Relaxed structures from a DFT study of these cases:
- the reaction Sc* + TMEDA(g) → Sc(TMEDA)* (TMEDA = tetramethylethylenediamine) at a top Sc atom (originally bonded to 5 F) on ScF3(100) at its fivefold site
- the reaction Sc(TMEDA)* + 3 F* → Sc vacancy + ScF3(TMEDA)(g) (TMEDA = tetramethylethylenediamine) at a top Sc atom (originally bonded to 5 F) on ScF3(100) at its fivefold site
- the reaction Sc* + 3 F* → Sc vacancy + ScF3(g) at a top Sc atom (originally bonded to 5 F) on ScF3(100) at its fivefold site
- the reaction Sc* + 3 F* + TMEDA(g) → Sc vacancy + ScF3(TMEDA)(g) (TMEDA = tetramethylethylenediamine) at a top Sc atom (originally bonded to 5 F) on ScF3(100) at its fivefold site
- the etch reaction ScF3(s) + TMEDA(g) → ScF3(TMEDA)(g) (TMEDA = tetramethylethylenediamine) of bulk ScF3 (Pm-3m)
- a top Sc atom (originally bonded to 5 F) carrying 1 TMEDA (TMEDA = tetramethylethylenediamine) on ScF3(100) at its fivefold site

They can include metastable forms and reference structures, such as a clean host or a free molecule. Learned potentials proposed many of the starting structures, and made any amorphous part.

A slab (C6F90H16N2Sc30), relaxed in r2SCAN+rVV10 with the first 35 atoms held:
144
Lattice="12.7155 0 0 0 12.7155 0 0 0 32.5" pbc="T T F"
F 8.837 1.39 6.002
F 1.21 3.934 6.002
F 6.298 6.477 6
F 11.379 9.02 6.001
F 3.749 11.561 6.002
Sc 8.912 1.263 7.825
Sc 1.282 3.806 7.824
Sc 6.368 6.349 7.822
Sc 11.455 8.892 7.823
Sc 3.825 11.435 7.824
F 10.866 0.598 7.906
F 0.639 1.844 7.917
F 3.237 3.141 7.907
F 5.725 4.387 7.915
F 8.323 5.684 7.906
F 10.812 6.931 7.918
F 0.694 8.227 7.903
F 3.183 9.474 7.919
F 5.78 10.771 7.904
F 8.268 12.017 7.918
F 4.487 0.663 8.087
F 6.963 1.904 8.101
F 9.573 3.205 8.089
F 12.049 4.447 8.099
F 1.943 5.748 8.091
F 4.419 6.989 8.096
F 7.029 8.292 8.088
F 9.506 9.533 8.1
F 12.117 10.835 8.087
F 1.877 12.076 8.102
Sc 0.005 0.001 8.293
Sc 5.091 2.544 8.293
Sc 10.177 5.087 8.293
Sc 2.548 7.63 8.292
Sc 7.634 10.173 8.293
F 8.952 1.172 10.028
F 1.324 3.696 9.967
F 6.428 6.189 9.956
F 11.541 8.773 9.966
F 3.885 11.309 9.989
F 12.672 0.137 10.21
F 5.044 2.721 10.2
F 10.09 5.212 10.211
F 2.463 7.78 10.208
F 7.552 10.356 10.196
F 4.493 0.631 11.939
Sc 1.273 3.812 11.918
Sc 6.368 6.351 11.9
F 7.037 8.254 11.872
Sc 11.466 8.892 11.915
Sc 3.836 11.439 11.949
Sc 8.912 1.258 12.021
F 12.082 4.473 11.996
F 1.935 5.722 11.997
F 4.458 7.006 11.951
F 9.56 9.553 11.951
F 12.133 10.796 11.991
F 1.93 12.1 12.02
F 6.997 1.932 12.065
F 3.165 3.167 12.146
F 9.57 3.177 12.058
F 10.819 0.598 12.199
F 0.629 1.919 12.218
Sc 5.088 2.539 12.24
F 8.254 5.699 12.218
F 10.8 7.005 12.183
F 0.639 8.234 12.229
F 3.172 9.547 12.23
Sc 7.647 10.15 12.234
F 5.723 10.765 12.225
F 8.252 12.066 12.235
F 5.71 4.467 12.253
Sc 10.176 5.081 12.275
Sc 2.562 7.624 12.27
Sc 0.017 12.708 12.271
F 6.301 6.639 13.944
F 1.212 3.974 13.985
F 11.38 9.035 13.982
F 3.794 11.623 14.025
F 8.892 1.35 14.063
F 4.965 2.364 14.18
F 10.257 5.041 14.238
F 2.675 7.502 14.23
F 7.723 9.887 14.174
F 0.078 12.568 14.231
F 5.703 4.492 15.791
Sc 6.356 6.358 15.838
Sc 1.254 3.836 15.897
Sc 11.486 8.894 15.891
F 5.75 10.815 16.043
Sc 3.862 11.47 15.957
F 8.318 12.019 15.962
Sc 8.881 1.238 16.083
F 0.654 1.948 16.085
F 6.994 1.943 16.064
F 8.203 5.693 16.131
F 0.646 8.265 16.06
F 3.267 9.575 16.136
F 10.802 0.615 16.152
F 9.562 3.128 16.248
F 3.105 3.179 16.153
F 10.865 7.026 16.175
F 9.63 9.483 16.249
Sc 5.077 2.588 16.257
F 12.131 4.432 16.326
F 1.912 5.675 16.284
F 4.528 6.939 16.344
F 6.998 8.178 16.268
Sc 7.673 10.113 16.266
F 12.106 10.731 16.334
F 1.987 12.054 16.28
F 4.472 0.622 16.353
Sc 10.167 5.073 16.371
Sc 2.585 7.633 16.37
Sc 0.024 12.709 16.356
H 6.857 12.483 17.805
F 5.185 3.01 18.065
F 7.657 10.163 18.121
F 0.017 0.147 18.196
F 10.074 5.145 18.209
F 2.476 7.775 18.196
H 4.533 11.695 18.285
N 8.481 0.986 18.376
H 6.429 1.335 18.493
H 9.361 11.782 18.469
C 7.088 0.477 18.599
H 7.927 3.01 18.616
H 10.496 0.424 18.671
C 9.5 0.053 18.907
H 9.649 2.676 18.876
C 8.64 2.3 19.035
H 5.48 10.423 19.11
C 4.801 11.255 19.291
H 4.348 1.25 19.496
H 3.866 10.885 19.713
C 6.805 12.512 19.948
H 7.35 11.571 20.009
H 9.42 12.681 19.994
H 8.465 2.221 20.113
N 5.394 12.218 20.169
C 4.546 0.657 20.4
H 3.588 0.319 20.8
H 7.131 0.434 20.775
H 5.012 1.313 21.137

A slab (C6F90H16N2Sc30), relaxed in r2SCAN+rVV10 with the first 35 atoms held:
144
Lattice="12.7155 0 0 0 12.7155 0 0 0 32.5" pbc="T T F"
F 8.837 1.39 6.002
F 1.21 3.934 6.002
F 6.298 6.477 6
F 11.379 9.02 6.001
F 3.749 11.561 6.002
Sc 8.912 1.263 7.825
Sc 1.282 3.806 7.824
Sc 6.368 6.349 7.822
Sc 11.455 8.892 7.823
Sc 3.825 11.435 7.824
F 10.866 0.598 7.906
F 0.639 1.844 7.917
F 3.237 3.141 7.907
F 5.725 4.387 7.915
F 8.323 5.684 7.906
F 10.812 6.931 7.918
F 0.694 8.227 7.903
F 3.183 9.474 7.919
F 5.78 10.771 7.904
F 8.268 12.017 7.918
F 4.487 0.663 8.087
F 6.963 1.904 8.101
F 9.573 3.205 8.089
F 12.049 4.447 8.099
F 1.943 5.748 8.091
F 4.419 6.989 8.096
F 7.029 8.292 8.088
F 9.506 9.533 8.1
F 12.117 10.835 8.087
F 1.877 12.076 8.102
Sc 0.005 0.001 8.293
Sc 5.091 2.544 8.293
Sc 10.177 5.087 8.293
Sc 2.548 7.63 8.292
Sc 7.634 10.173 8.293
F 6.435 6.178 9.941
F 8.938 1.173 10.03
F 1.299 3.71 9.963
F 11.563 8.767 9.962
F 3.874 11.329 10.045
F 12.696 0.11 10.216
F 5.065 2.726 10.19
F 10.088 5.21 10.214
F 2.445 7.771 10.21
F 7.543 10.4 10.187
F 7.041 8.261 11.816
Sc 1.263 3.814 11.914
Sc 6.364 6.359 11.879
F 4.451 7.001 11.916
Sc 11.471 8.89 11.909
F 9.57 9.559 11.892
F 4.501 0.632 11.97
Sc 8.914 1.258 12.019
F 12.07 4.475 12.012
F 1.923 5.722 12.021
F 12.139 10.793 12.018
Sc 3.843 11.439 12.036
F 7 1.931 12.102
F 3.159 3.177 12.082
F 9.559 3.179 12.057
F 1.932 12.104 12.109
F 10.819 0.598 12.168
F 0.622 1.919 12.204
Sc 5.084 2.549 12.208
F 5.718 4.475 12.23
F 8.249 5.712 12.222
F 10.798 7.003 12.189
F 0.639 8.23 12.25
F 3.173 9.538 12.239
Sc 7.657 10.149 12.206
Sc 10.165 5.083 12.282
Sc 2.564 7.624 12.273
F 5.74 10.758 12.257
F 8.258 12.069 12.253
Sc 0.018 12.708 12.288
F 6.275 6.683 13.908
F 1.191 3.943 13.985
F 11.357 9.026 13.973
F 8.956 1.345 14.076
F 4.873 2.44 14.127
F 7.81 9.828 14.131
F 3.832 11.566 14.118
F 2.714 7.496 14.236
F 10.211 5.015 14.252
F 0.008 12.63 14.26
F 5.63 4.536 15.65
Sc 6.338 6.365 15.795
F 6.995 2.067 15.906
Sc 1.218 3.849 15.898
Sc 11.501 8.88 15.877
F 8.343 11.998 15.906
F 0.659 8.256 16.042
F 5.797 10.778 15.98
Sc 8.846 1.241 16.073
F 3.067 3.211 16.135
F 8.154 5.646 16.143
Sc 3.917 11.496 16.124
F 4.411 0.724 16.16
F 0.621 1.963 16.166
Sc 5.047 2.655 16.158
F 10.848 7.018 16.167
F 7.033 8.161 16.157
F 3.281 9.578 16.195
Sc 7.705 10.079 16.19
F 10.755 0.605 16.305
F 9.546 3.105 16.347
F 12.095 4.448 16.329
F 1.892 5.688 16.276
F 9.666 9.495 16.251
F 12.121 10.722 16.311
F 1.984 12.051 16.309
Sc 10.132 5.069 16.391
F 4.545 6.955 16.398
Sc 2.598 7.643 16.368
Sc 0.013 12.705 16.389
H 6.551 12.647 17.081
F 5.113 3.112 17.979
C 6.603 0.385 18.065
H 6.008 1.29 18.057
F 7.646 9.943 18.051
F 0.063 0.06 18.238
F 10.035 5.174 18.226
F 2.45 7.777 18.201
N 8.013 0.855 18.275
H 8.897 11.648 18.432
H 7.424 2.87 18.537
N 4.549 11.78 18.523
H 3.878 1.068 18.697
H 4.853 9.697 18.689
H 2.583 12.569 18.665
H 3.156 10.207 18.804
C 3.588 0.072 19.027
H 9.909 0.286 18.978
C 8.032 2.122 19.041
C 5.931 12.121 19.025
C 8.895 12.599 18.954
H 9.058 2.484 19.116
C 4.181 10.46 19.081
H 6.496 11.197 19.082
H 8.566 12.425 19.984
H 5.829 12.535 20.036
H 3.568 0.058 20.123
H 7.637 1.973 20.052
H 4.249 10.466 20.175

A slab (C6F90H16N2Sc30), relaxed in r2SCAN+rVV10 with the first 35 atoms held:
144
Lattice="12.7155 0 0 0 12.7155 0 0 0 32.5" pbc="T T F"
F 8.837 1.39 6.002
F 1.21 3.934 6.002
F 6.298 6.477 6
F 11.379 9.02 6.001
F 3.749 11.561 6.002
Sc 8.912 1.263 7.825
Sc 1.282 3.806 7.824
Sc 6.368 6.349 7.822
Sc 11.455 8.892 7.823
Sc 3.825 11.435 7.824
F 10.866 0.598 7.906
F 0.639 1.844 7.917
F 3.237 3.141 7.907
F 5.725 4.387 7.915
F 8.323 5.684 7.906
F 10.812 6.931 7.918
F 0.694 8.227 7.903
F 3.183 9.474 7.919
F 5.78 10.771 7.904
F 8.268 12.017 7.918
F 4.487 0.663 8.087
F 6.963 1.904 8.101
F 9.573 3.205 8.089
F 12.049 4.447 8.099
F 1.943 5.748 8.091
F 4.419 6.989 8.096
F 7.029 8.292 8.088
F 9.506 9.533 8.1
F 12.117 10.835 8.087
F 1.877 12.076 8.102
Sc 0.005 0.001 8.293
Sc 5.091 2.544 8.293
Sc 10.177 5.087 8.293
Sc 2.548 7.63 8.292
Sc 7.634 10.173 8.293
F 3.936 11.276 9.941
F 8.976 1.155 10.034
F 1.338 3.68 9.965
F 6.412 6.194 9.958
F 11.502 8.804 10.038
F 12.559 0.205 10.187
F 5.027 2.685 10.21
F 10.111 5.202 10.215
F 2.493 7.817 10.206
F 7.541 10.355 10.193
F 1.894 12.063 11.765
F 4.441 0.638 11.946
Sc 1.289 3.827 11.913
F 1.911 5.749 11.891
Sc 6.36 6.333 11.905
F 6.967 8.255 11.889
Sc 3.807 11.437 11.878
Sc 8.914 1.251 12.02
F 6.985 1.875 12.036
F 12.079 4.43 12.021
F 4.442 6.971 12.009
Sc 11.444 8.899 12.028
F 9.515 9.51 12.027
F 12.066 10.826 12.031
F 9.535 3.179 12.058
Sc 0.026 0.003 12.202
F 0.672 1.928 12.219
F 3.185 3.189 12.201
F 5.741 4.43 12.211
F 8.267 5.728 12.198
F 10.83 6.981 12.225
F 0.645 8.282 12.232
F 3.202 9.539 12.239
Sc 7.614 10.15 12.214
F 5.703 10.824 12.213
F 8.287 12.048 12.244
F 10.834 0.641 12.289
Sc 5.094 2.52 12.274
Sc 10.179 5.075 12.284
Sc 2.544 7.627 12.266
F 3.604 11.69 13.915
F 1.302 4.152 13.963
F 6.292 6.455 13.969
F 8.813 1.375 14.07
F 11.383 9.005 14.11
F 7.566 9.857 14.138
F 0.38 12.535 14.11
F 5.099 2.384 14.241
F 2.563 7.46 14.231
F 10.235 4.992 14.254
F 0.749 1.981 15.713
F 10.906 0.724 15.798
Sc 3.78 11.442 15.803
Sc 1.31 3.87 15.857
Sc 6.33 6.289 15.877
F 5.632 10.78 15.899
F 8.181 12.021 15.91
F 3.206 9.553 16.011
Sc 0.098 0.088 16.135
Sc 8.945 1.197 16.059
F 5.741 4.415 16.12
Sc 11.404 8.986 16.12
F 9.463 9.492 16.136
F 12.148 10.864 16.086
F 3.152 3.195 16.2
F 8.21 5.684 16.175
F 10.822 7.042 16.218
F 6.94 8.128 16.203
F 0.577 8.293 16.23
Sc 7.528 10.093 16.186
F 4.444 0.529 16.302
F 7.056 1.831 16.324
F 9.541 3.103 16.341
F 12.154 4.382 16.308
F 4.476 6.904 16.279
F 1.978 12.004 16.315
Sc 5.107 2.476 16.385
Sc 10.186 5.071 16.382
F 1.889 5.695 16.379
Sc 2.531 7.643 16.364
H 10.039 11.535 17.034
F 0.255 0.524 17.955
F 7.28 10.07 18.038
C 10.231 11.893 18.038
H 11.251 12.255 18.083
F 5.107 2.558 18.225
F 10.156 5.158 18.229
F 2.52 7.874 18.195
N 9.381 0.398 18.257
H 7.516 12.114 18.408
H 11.055 1.667 18.525
N 11.101 9.608 18.49
H 9.681 8.051 18.665
H 0.448 9.149 18.667
H 0.075 10.883 18.653
H 11.369 7.533 18.818
C 8.094 0.148 18.936
H 9.137 10.243 18.919
H 7.53 1.08 18.975
C 10.122 1.423 19.027
C 12.456 9.908 19.003
C 10.136 10.67 18.95
H 9.51 2.321 19.109
C 10.657 8.321 19.068
H 10.352 1.061 20.035
H 10.375 10.911 19.995
H 8.256 12.514 19.962
H 12.453 9.913 20.1
H 10.586 8.387 20.16

A slab (C6F90H16N2Sc30), relaxed in r2SCAN+rVV10 with the first 35 atoms held:
144
Lattice="12.7155 0 0 0 12.7155 0 0 0 32.5" pbc="T T F"
F 8.837 1.39 6.002
F 1.21 3.934 6.002
F 6.298 6.477 6
F 11.379 9.02 6.001
F 3.749 11.561 6.002
Sc 8.912 1.263 7.825
Sc 1.282 3.806 7.824
Sc 6.368 6.349 7.822
Sc 11.455 8.892 7.823
Sc 3.825 11.435 7.824
F 10.866 0.598 7.906
F 0.639 1.844 7.917
F 3.237 3.141 7.907
F 5.725 4.387 7.915
F 8.323 5.684 7.906
F 10.812 6.931 7.918
F 0.694 8.227 7.903
F 3.183 9.474 7.919
F 5.78 10.771 7.904
F 8.268 12.017 7.918
F 4.487 0.663 8.087
F 6.963 1.904 8.101
F 9.573 3.205 8.089
F 12.049 4.447 8.099
F 1.943 5.748 8.091
F 4.419 6.989 8.096
F 7.029 8.292 8.088
F 9.506 9.533 8.1
F 12.117 10.835 8.087
F 1.877 12.076 8.102
Sc 0.005 0.001 8.293
Sc 5.091 2.544 8.293
Sc 10.177 5.087 8.293
Sc 2.548 7.63 8.292
Sc 7.634 10.173 8.293
F 8.957 1.189 10.048
F 1.331 3.687 9.967
F 6.442 6.204 9.952
F 11.537 8.775 9.963
F 3.879 11.315 9.988
F 12.67 0.148 10.21
F 5.034 2.696 10.202
F 10.079 5.204 10.211
F 2.456 7.783 10.206
F 7.556 10.334 10.197
Sc 1.274 3.812 11.917
Sc 6.366 6.349 11.896
F 4.461 7.02 11.926
F 7.051 8.249 11.922
Sc 11.47 8.897 11.912
Sc 3.835 11.434 11.949
F 4.5 0.624 11.964
Sc 8.912 1.261 12.046
F 12.084 4.482 11.977
F 1.949 5.715 11.983
F 9.564 9.563 11.969
F 12.144 10.799 11.972
F 1.933 12.111 12.027
F 7.003 1.943 12.078
F 9.579 3.176 12.105
F 10.817 0.594 12.216
F 0.621 1.923 12.229
Sc 5.088 2.536 12.246
F 3.161 3.152 12.169
F 5.698 4.466 12.212
F 8.251 5.693 12.225
F 10.792 7.014 12.175
F 0.637 8.222 12.223
F 3.16 9.546 12.225
Sc 7.648 10.157 12.237
F 5.72 10.753 12.204
F 8.244 12.074 12.212
Sc 10.179 5.088 12.271
Sc 2.563 7.62 12.267
Sc 0.017 12.71 12.27
F 6.246 6.577 13.936
F 1.194 4.001 13.981
F 11.411 9.061 13.975
F 3.805 11.587 14.024
F 8.876 1.3 14.109
F 5.019 2.391 14.19
F 10.285 5.07 14.231
F 2.677 7.478 14.224
F 7.708 9.992 14.187
F 0.067 12.555 14.23
F 5.743 4.47 15.832
Sc 6.341 6.351 15.835
Sc 1.248 3.845 15.891
Sc 11.489 8.917 15.885
F 0.687 1.942 16.048
F 0.656 8.307 16.049
Sc 3.849 11.456 15.958
Sc 8.889 1.251 16.139
F 3.113 3.231 16.142
F 8.213 5.75 16.107
F 6.938 8.204 16.144
F 3.289 9.55 16.098
F 5.743 10.848 16.126
F 8.296 12.04 16.134
F 10.814 0.653 16.167
F 6.99 1.901 16.169
F 9.506 3.174 16.209
F 10.895 7.041 16.153
F 9.618 9.488 16.183
Sc 0.032 0.003 16.349
F 4.366 0.647 16.283
Sc 5.071 2.584 16.278
F 12.111 4.397 16.339
F 1.864 5.692 16.295
Sc 7.661 10.111 16.284
F 1.961 11.998 16.272
Sc 10.166 5.103 16.351
F 4.509 6.899 16.362
Sc 2.579 7.631 16.368
F 12.073 10.757 16.368
H 6.111 0.299 17.779
F 5.166 2.985 18.083
F 7.698 9.91 18.131
F 0.049 0.214 18.186
F 10.068 5.225 18.188
F 2.471 7.804 18.192
H 4.137 11.518 18.379
N 8.836 1.08 18.52
H 10.6 2.249 18.547
H 9.091 11.677 18.576
H 7.121 11.831 18.599
H 10.593 12.63 18.603
C 6.557 0.031 18.748
H 9.099 3.171 18.776
H 7.076 2.117 19.005
C 9.613 2.242 19.011
H 5.433 10.444 19.016
C 9.565 12.578 18.952
H 3.995 1.095 19.241
C 7.503 1.133 19.197
C 4.776 11.271 19.283
N 5.527 12.409 19.724
H 4.066 10.951 20.045
H 9.578 12.532 20.047
C 4.638 0.788 20.081
H 9.743 2.173 20.097
H 7.675 1.037 20.278
H 5.206 1.66 20.399
H 3.999 0.468 20.905

A molecule (C6F3H16N2Sc), relaxed in r2SCAN+rVV10:
28
C6F3H16N2Sc
Sc -1.524 -1.073 0.098
F -2.474 -1.33 -1.515
F -0.533 -2.606 0.557
F -2.758 -0.452 1.378
N 0.057 -0.069 -1.407
C 0.627 -1.283 -2.023
C -0.577 0.745 -2.454
C 1.105 0.699 -0.709
C 1.287 0.191 0.708
N 0.004 0.183 1.423
C -0.506 1.537 1.667
C 0.139 -0.523 2.706
H 1.353 -1.012 -2.8
H 1.113 -1.895 -1.265
H -0.18 -1.864 -2.467
H -1.041 1.624 -2.005
H -1.35 0.152 -2.937
H 0.161 1.075 -3.197
H 0.804 1.747 -0.695
H 2.056 0.65 -1.255
H 2.033 0.806 1.234
H 1.655 -0.838 0.698
H -1.441 1.457 2.217
H 0.215 2.134 2.242
H -0.714 2.05 0.729
H 0.842 -0.001 3.368
H -0.839 -0.568 3.183
H 0.487 -1.537 2.522
